Relaxed surfaces of Sc6Nb5HfO24 (P-1)

Miller indices refer to the conventional cell with roughly a = 15.0 Å, b = 7.7 Å, c = 9.1 Å, alpha = 95.0°, beta = 82.3°, gamma = 125.5°. A slab's termination, or an adsorbate's site, needn't be the most stable one. Unless it was free, the lattice is the bulk crystal's, which may come from another functional.

A (2-11) slab (4 Hf, 20 Nb, 96 O and 24 Sc atoms, net moment 4 μB), relaxed in r2SCAN:
144
Lattice="11.4278 0 0 5.0378 12.9854 0 0 0 25.234" pbc="T T F"
O 3.928 3.112 7.47
O 6.286 9.374 7.497
O 11.01 11.825 7.526
O 10.615 0.959 7.58
O 7.773 2.405 7.56
O 12.4 4.497 7.573
O 8.609 5.309 7.62
O 5.565 6.52 7.562
O 13.19 7.389 7.562
O 10.275 8.852 7.574
O 14.948 10.942 7.553
O 7.864 12.898 7.64
Sc 6.907 0.619 8.117
Sc 11.509 2.74 8.145
Sc 14.042 9.15 8.145
Sc 4.697 4.747 8.221
Sc 9.448 7.109 8.268
Sc 7.053 10.99 8.39
Nb 5.96 7.941 8.631
Nb 10.665 10.359 8.602
Nb 15.274 12.434 8.596
Hf 3.512 1.683 8.702
Nb 8.159 3.848 8.655
Nb 12.803 5.942 8.652
O 12.548 9.965 9.113
O 13.404 12.757 9.102
O 5.453 1.312 9.193
O 1.515 1.884 9.156
O 10.034 3.436 9.231
O 6.295 4.147 9.225
O 3.229 5.619 9.235
O 10.938 6.267 9.228
O 7.847 7.767 9.205
O 4.106 8.41 9.192
O 8.79 10.561 9.169
O 5.749 12.225 9.166
O 6.497 9.687 10.207
O 3.931 3.051 10.306
O 10.192 8.822 10.333
O 15.007 11.173 10.331
O 10.985 11.603 10.333
O 3.071 0.262 10.434
O 10.609 0.781 10.371
O 7.705 2.431 10.37
O 12.355 4.552 10.375
O 8.611 5.189 10.38
O 5.566 6.757 10.4
O 13.237 7.349 10.368
Nb 1.241 0.535 10.826
Nb 5.849 2.7 10.842
Nb 8.36 9.197 10.825
Hf 12.957 11.364 10.789
Nb 10.479 4.886 10.876
Nb 3.67 7.044 10.868
Sc 4.982 10.288 11.544
Sc 9.12 1.659 11.646
Sc 2.426 3.817 11.552
Sc 7.1 5.924 11.603
Sc 11.739 8.138 11.565
Sc 9.625 12.414 11.577
O 1.332 2.042 11.927
O 5.597 1.234 11.975
O 10.278 3.406 12.015
O 5.97 4.174 12.006
O 3.489 5.563 12.024
O 10.667 6.355 12.012
O 8.106 7.744 11.971
O 3.895 8.542 11.966
O 12.825 9.799 12.002
O 8.506 10.675 11.982
O 6.039 12.064 11.979
O 13.158 12.911 11.995
O 7.961 2.249 13.239
O 8.294 5.362 13.232
O 10.452 8.805 13.222
O 6.202 9.597 13.21
O 15.149 10.987 13.228
O 10.84 11.755 13.219
O 3.321 0.133 13.307
O 10.484 0.941 13.259
O 3.652 3.097 13.255
O 12.613 4.486 13.252
O 5.796 6.619 13.268
O 13.013 7.417 13.263
Sc 6.961 0.517 13.588
Sc 14.019 9.237 13.631
Sc 11.494 2.746 13.657
Sc 4.709 4.872 13.69
Sc 9.38 7.022 13.669
Sc 7.265 11.343 13.682
Nb 3.412 1.64 14.408
Hf 8.162 3.797 14.445
Nb 12.759 5.963 14.409
Nb 6.021 8.117 14.366
Nb 10.64 10.275 14.358
Nb 15.27 12.461 14.392
O 1.582 1.913 14.8
O 4.125 8.404 14.834
O 5.472 1.394 14.863
O 10.134 3.557 14.901
O 6.112 3.988 14.903
O 10.927 6.339 14.901
O 7.882 7.812 14.866
O 12.508 9.972 14.854
O 8.764 10.609 14.859
O 5.76 12.11 14.928
O 13.414 12.729 14.864
O 3.194 5.474 15.027
O 10.628 0.864 16.041
O 5.585 6.751 16.042
O 13.272 7.394 16.029
O 10.18 8.894 16.006
O 6.462 9.542 15.999
O 14.824 11.014 16.009
O 11.084 11.724 16.003
O 3.138 0.291 16.078
O 7.715 2.403 16.132
O 3.942 2.936 16.068
O 12.329 4.6 16.065
O 8.57 5.196 16.121
Hf 1.142 0.492 16.532
Nb 5.845 2.726 16.638
Nb 10.454 4.802 16.632
Nb 3.732 7.22 16.603
Nb 8.316 9.218 16.581
Nb 12.96 11.313 16.579
Sc 2.638 4.171 16.844
Sc 11.67 8.052 16.966
Sc 4.994 10.413 17.013
Sc 9.174 1.556 17.117
Sc 7.077 6.01 17.089
Sc 9.61 12.421 17.089
O 1.827 2.263 17.594
O 12.51 9.851 17.613
O 5.466 1.216 17.654
O 10.109 3.336 17.708
O 6.17 4.219 17.681
O 3.405 5.786 17.737
O 10.844 6.308 17.66
O 7.929 7.771 17.672
O 4.126 8.641 17.672
O 8.718 10.664 17.661
O 13.346 12.756 17.674
O 5.763 12.049 17.764

A (2-11) slab with H2O added as an adsorbate (2 H, 4 Hf, 20 Nb, 97 O and 24 Sc atoms, net moment 4 μB), relaxed in r2SCAN with the first 90 atoms held:
147
Lattice="11.4278 0 0 5.0378 12.9854 0 0 0 25.234" pbc="T T F"
O 3.928 3.112 6.22
O 6.286 9.374 6.247
O 10.615 0.959 6.33
O 7.773 2.405 6.31
O 12.4 4.497 6.323
O 5.565 6.52 6.312
O 13.19 7.389 6.312
O 10.275 8.852 6.324
O 14.948 10.942 6.303
O 11.01 11.825 6.276
O 8.609 5.309 6.37
O 7.864 12.898 6.39
Sc 6.907 0.619 6.867
Sc 11.509 2.74 6.895
Sc 14.042 9.15 6.895
Sc 4.697 4.747 6.971
Sc 9.448 7.109 7.018
Sc 7.053 10.99 7.14
Nb 15.274 12.434 7.346
Nb 8.159 3.848 7.405
Nb 12.803 5.942 7.402
Nb 5.96 7.941 7.381
Nb 10.665 10.359 7.352
Hf 3.512 1.683 7.452
O 5.453 1.312 7.943
O 1.515 1.884 7.906
O 4.106 8.41 7.942
O 12.548 9.965 7.863
O 8.79 10.561 7.919
O 5.749 12.225 7.916
O 13.404 12.757 7.852
O 10.034 3.436 7.981
O 6.295 4.147 7.975
O 3.229 5.619 7.985
O 10.938 6.267 7.978
O 7.847 7.767 7.955
O 6.497 9.687 8.957
O 10.609 0.781 9.121
O 7.705 2.431 9.12
O 3.931 3.051 9.056
O 12.355 4.552 9.125
O 8.611 5.189 9.13
O 13.237 7.349 9.118
O 10.192 8.822 9.083
O 15.007 11.173 9.081
O 10.985 11.603 9.083
O 3.071 0.262 9.184
O 5.566 6.757 9.15
Hf 12.957 11.364 9.539
Nb 1.241 0.535 9.576
Nb 5.849 2.7 9.592
Nb 10.479 4.886 9.626
Nb 3.67 7.044 9.618
Nb 8.36 9.197 9.575
Sc 2.426 3.817 10.302
Sc 11.739 8.138 10.315
Sc 4.982 10.288 10.294
Sc 9.625 12.414 10.327
Sc 9.12 1.659 10.396
Sc 7.1 5.924 10.353
O 5.597 1.234 10.725
O 1.332 2.042 10.677
O 8.106 7.744 10.721
O 3.895 8.542 10.716
O 8.506 10.675 10.732
O 6.039 12.064 10.729
O 13.158 12.911 10.745
O 10.278 3.406 10.765
O 5.97 4.174 10.756
O 3.489 5.563 10.774
O 10.667 6.355 10.762
O 12.825 9.799 10.752
O 10.484 0.941 12.009
O 7.961 2.249 11.989
O 3.652 3.097 12.005
O 12.613 4.486 12.002
O 8.294 5.362 11.982
O 5.796 6.619 12.018
O 13.013 7.417 12.013
O 10.452 8.805 11.972
O 6.202 9.597 11.96
O 15.149 10.987 11.978
O 10.84 11.755 11.969
O 3.321 0.133 12.057
Sc 6.961 0.517 12.338
Sc 11.494 2.746 12.407
Sc 4.709 4.872 12.44
Sc 9.38 7.022 12.419
Sc 14.019 9.237 12.381
Sc 7.265 11.343 12.432
Nb 12.77 5.958 13.149
Nb 6.034 8.119 13.111
Nb 10.637 10.275 13.111
Nb 15.27 12.461 13.136
Nb 3.539 1.624 13.17
Hf 8.233 3.785 13.209
O 5.458 1.416 13.604
O 3.26 5.631 13.62
O 10.93 6.337 13.632
O 7.876 7.81 13.619
O 12.495 9.895 13.639
O 8.76 10.567 13.603
O 5.748 12.137 13.575
O 13.378 12.676 13.584
O 1.618 1.976 13.678
O 10.169 3.556 13.65
O 6.152 4.057 13.703
O 4.207 8.569 13.748
O 5.569 6.591 14.738
O 6.482 9.521 14.747
O 3.128 0.205 14.786
O 10.599 0.814 14.805
O 3.945 2.947 14.844
O 12.372 4.61 14.821
O 8.6 5.254 14.814
O 13.286 7.301 14.807
O 10.176 8.901 14.79
O 14.802 11.053 14.777
O 11.062 11.686 14.764
O 7.737 2.395 14.904
Hf 1.157 0.551 15.207
Nb 12.937 11.383 15.332
Nb 5.85 2.657 15.396
Nb 10.501 4.932 15.363
Nb 3.665 6.793 15.367
Nb 8.325 9.224 15.353
Sc 4.725 9.876 15.537
Sc 11.751 8.154 15.702
Sc 2.346 3.606 15.792
Sc 7.106 5.989 15.821
Sc 9.601 12.428 15.837
Sc 9.266 1.62 15.998
O 10.098 3.512 16.441
O 6.218 4.191 16.398
O 3.279 5.376 16.438
O 10.887 6.426 16.399
O 7.906 7.771 16.425
O 12.581 9.9 16.395
O 8.663 10.696 16.43
O 5.467 11.811 16.37
O 13.297 12.816 16.411
O 5.442 1.206 16.462
O 1.498 1.976 16.531
O 4.073 8.234 16.473
H 11.402 1.613 17.609
H 10.795 0.195 17.785
O 10.554 1.132 17.751

A (2-11) slab with H2O added as an adsorbate (2 H, 4 Hf, 20 Nb, 97 O and 24 Sc atoms, net moment 4 μB), relaxed in r2SCAN with the first 90 atoms held:
147
Lattice="11.4278 0 0 5.0378 12.9854 0 0 0 25.234" pbc="T T F"
O 3.928 3.112 6.22
O 6.286 9.374 6.247
O 10.615 0.959 6.33
O 7.773 2.405 6.31
O 12.4 4.497 6.323
O 5.565 6.52 6.312
O 13.19 7.389 6.312
O 10.275 8.852 6.324
O 14.948 10.942 6.303
O 11.01 11.825 6.276
O 8.609 5.309 6.37
O 7.864 12.898 6.39
Sc 6.907 0.619 6.867
Sc 11.509 2.74 6.895
Sc 14.042 9.15 6.895
Sc 4.697 4.747 6.971
Sc 9.448 7.109 7.018
Sc 7.053 10.99 7.14
Nb 15.274 12.434 7.346
Nb 8.159 3.848 7.405
Nb 12.803 5.942 7.402
Nb 5.96 7.941 7.381
Nb 10.665 10.359 7.352
Hf 3.512 1.683 7.452
O 5.453 1.312 7.943
O 1.515 1.884 7.906
O 4.106 8.41 7.942
O 12.548 9.965 7.863
O 8.79 10.561 7.919
O 5.749 12.225 7.916
O 13.404 12.757 7.852
O 10.034 3.436 7.981
O 6.295 4.147 7.975
O 3.229 5.619 7.985
O 10.938 6.267 7.978
O 7.847 7.767 7.955
O 6.497 9.687 8.957
O 10.609 0.781 9.121
O 7.705 2.431 9.12
O 3.931 3.051 9.056
O 12.355 4.552 9.125
O 8.611 5.189 9.13
O 13.237 7.349 9.118
O 10.192 8.822 9.083
O 15.007 11.173 9.081
O 10.985 11.603 9.083
O 3.071 0.262 9.184
O 5.566 6.757 9.15
Hf 12.957 11.364 9.539
Nb 1.241 0.535 9.576
Nb 5.849 2.7 9.592
Nb 10.479 4.886 9.626
Nb 3.67 7.044 9.618
Nb 8.36 9.197 9.575
Sc 2.426 3.817 10.302
Sc 11.739 8.138 10.315
Sc 4.982 10.288 10.294
Sc 9.625 12.414 10.327
Sc 9.12 1.659 10.396
Sc 7.1 5.924 10.353
O 5.597 1.234 10.725
O 1.332 2.042 10.677
O 8.106 7.744 10.721
O 3.895 8.542 10.716
O 8.506 10.675 10.732
O 6.039 12.064 10.729
O 13.158 12.911 10.745
O 10.278 3.406 10.765
O 5.97 4.174 10.756
O 3.489 5.563 10.774
O 10.667 6.355 10.762
O 12.825 9.799 10.752
O 10.484 0.941 12.009
O 7.961 2.249 11.989
O 3.652 3.097 12.005
O 12.613 4.486 12.002
O 8.294 5.362 11.982
O 5.796 6.619 12.018
O 13.013 7.417 12.013
O 10.452 8.805 11.972
O 6.202 9.597 11.96
O 15.149 10.987 11.978
O 10.84 11.755 11.969
O 3.321 0.133 12.057
Sc 6.961 0.517 12.338
Sc 11.494 2.746 12.407
Sc 4.709 4.872 12.44
Sc 9.38 7.022 12.419
Sc 14.019 9.237 12.381
Sc 7.265 11.343 12.432
Nb 6.029 8.104 13.125
Nb 10.707 10.268 13.103
Nb 15.241 12.463 13.118
Nb 3.53 1.623 13.164
Hf 8.152 3.804 13.184
Nb 12.75 5.965 13.156
O 1.583 1.908 13.609
O 6.148 4.084 13.624
O 10.908 6.27 13.615
O 12.569 9.983 13.591
O 8.796 10.583 13.573
O 5.756 12.159 13.584
O 13.4 12.753 13.611
O 5.334 1.171 13.75
O 10.131 3.484 13.661
O 3.238 5.656 13.689
O 7.836 7.686 13.712
O 4.191 8.623 13.737
O 6.561 9.624 14.725
O 10.583 0.807 14.847
O 3.945 3.076 14.794
O 12.369 4.548 14.792
O 8.636 5.19 14.842
O 5.534 6.795 14.781
O 10.241 8.92 14.771
O 14.834 11.1 14.776
O 11.133 11.643 14.757
O 3.082 0.32 14.892
O 7.687 2.461 14.87
O 13.207 7.353 14.858
Hf 1.112 0.51 15.142
Nb 8.422 9.453 15.343
Nb 5.869 3.001 15.378
Nb 10.475 4.759 15.357
Nb 3.631 6.984 15.372
Nb 12.967 11.339 15.352
Sc 4.799 9.973 15.523
Sc 9.854 12.836 15.635
Sc 7.222 6.269 15.66
Sc 2.488 3.9 15.758
Sc 9.116 1.595 15.87
Sc 11.638 8.092 15.915
O 6.284 4.474 16.375
O 10.854 6.236 16.398
O 12.633 9.876 16.397
O 8.847 10.904 16.355
O 5.536 11.846 16.376
O 13.267 12.817 16.434
O 5.506 1.524 16.486
O 1.7 2.063 16.5
O 10.144 3.297 16.461
O 3.308 5.568 16.503
O 8.044 7.967 16.465
O 4.022 8.414 16.479
H 9.594 8.18 17.651
O 10.477 8.587 17.759
H 10.318 9.53 17.891

A (2-11) slab (4 Hf, 20 Nb, 96 O and 24 Sc atoms, net moment 4 μB), relaxed in r2SCAN with the first 90 atoms held:
144
Lattice="11.4278 0 0 5.0378 12.9854 0 0 0 25.234" pbc="T T F"
O 3.928 3.112 6.22
O 6.286 9.374 6.247
O 10.615 0.959 6.33
O 7.773 2.405 6.31
O 12.4 4.497 6.323
O 5.565 6.52 6.312
O 13.19 7.389 6.312
O 10.275 8.852 6.324
O 14.948 10.942 6.303
O 11.01 11.825 6.276
O 8.609 5.309 6.37
O 7.864 12.898 6.39
Sc 6.907 0.619 6.867
Sc 11.509 2.74 6.895
Sc 14.042 9.15 6.895
Sc 4.697 4.747 6.971
Sc 9.448 7.109 7.018
Sc 7.053 10.99 7.14
Nb 15.274 12.434 7.346
Nb 8.159 3.848 7.405
Nb 12.803 5.942 7.402
Nb 5.96 7.941 7.381
Nb 10.665 10.359 7.352
Hf 3.512 1.683 7.452
O 5.453 1.312 7.943
O 1.515 1.884 7.906
O 4.106 8.41 7.942
O 12.548 9.965 7.863
O 8.79 10.561 7.919
O 5.749 12.225 7.916
O 13.404 12.757 7.852
O 10.034 3.436 7.981
O 6.295 4.147 7.975
O 3.229 5.619 7.985
O 10.938 6.267 7.978
O 7.847 7.767 7.955
O 6.497 9.687 8.957
O 10.609 0.781 9.121
O 7.705 2.431 9.12
O 3.931 3.051 9.056
O 12.355 4.552 9.125
O 8.611 5.189 9.13
O 13.237 7.349 9.118
O 10.192 8.822 9.083
O 15.007 11.173 9.081
O 10.985 11.603 9.083
O 3.071 0.262 9.184
O 5.566 6.757 9.15
Hf 12.957 11.364 9.539
Nb 1.241 0.535 9.576
Nb 5.849 2.7 9.592
Nb 10.479 4.886 9.626
Nb 3.67 7.044 9.618
Nb 8.36 9.197 9.575
Sc 2.426 3.817 10.302
Sc 11.739 8.138 10.315
Sc 4.982 10.288 10.294
Sc 9.625 12.414 10.327
Sc 9.12 1.659 10.396
Sc 7.1 5.924 10.353
O 5.597 1.234 10.725
O 1.332 2.042 10.677
O 8.106 7.744 10.721
O 3.895 8.542 10.716
O 8.506 10.675 10.732
O 6.039 12.064 10.729
O 13.158 12.911 10.745
O 10.278 3.406 10.765
O 5.97 4.174 10.756
O 3.489 5.563 10.774
O 10.667 6.355 10.762
O 12.825 9.799 10.752
O 10.484 0.941 12.009
O 7.961 2.249 11.989
O 3.652 3.097 12.005
O 12.613 4.486 12.002
O 8.294 5.362 11.982
O 5.796 6.619 12.018
O 13.013 7.417 12.013
O 10.452 8.805 11.972
O 6.202 9.597 11.96
O 15.149 10.987 11.978
O 10.84 11.755 11.969
O 3.321 0.133 12.057
Sc 6.961 0.517 12.338
Sc 11.494 2.746 12.407
Sc 4.709 4.872 12.44
Sc 9.38 7.022 12.419
Sc 14.019 9.237 12.381
Sc 7.265 11.343 12.432
Nb 6.033 8.119 13.111
Nb 10.647 10.275 13.111
Nb 15.293 12.455 13.138
Nb 3.518 1.622 13.165
Hf 8.221 3.79 13.195
Nb 12.759 5.958 13.152
O 5.448 1.421 13.601
O 3.249 5.636 13.623
O 10.914 6.3 13.633
O 7.879 7.798 13.619
O 12.507 9.924 13.629
O 8.768 10.56 13.605
O 5.754 12.137 13.569
O 13.395 12.711 13.603
O 1.61 1.955 13.658
O 10.148 3.506 13.678
O 6.152 4.08 13.699
O 4.205 8.563 13.743
O 5.567 6.594 14.739
O 6.488 9.509 14.744
O 3.139 0.203 14.783
O 10.623 0.79 14.839
O 7.704 2.392 14.848
O 3.936 2.97 14.835
O 12.358 4.588 14.826
O 8.603 5.228 14.83
O 13.264 7.309 14.813
O 10.193 8.889 14.793
O 14.803 11.049 14.772
O 11.075 11.697 14.766
Hf 1.177 0.562 15.255
Nb 8.334 9.219 15.348
Nb 12.95 11.4 15.335
Nb 5.813 2.667 15.382
Nb 10.493 4.885 15.383
Nb 3.662 6.819 15.359
Sc 4.743 9.901 15.549
Sc 11.743 8.143 15.743
Sc 2.357 3.637 15.819
Sc 7.105 5.986 15.817
Sc 9.605 12.428 15.836
Sc 9.206 1.642 15.86
O 5.52 11.794 16.346
O 6.224 4.183 16.392
O 3.291 5.415 16.448
O 10.879 6.385 16.407
O 7.917 7.764 16.42
O 12.581 9.913 16.39
O 8.677 10.687 16.425
O 13.331 12.847 16.413
O 5.442 1.214 16.455
O 1.573 1.994 16.51
O 10.076 3.443 16.459
O 4.073 8.255 16.467
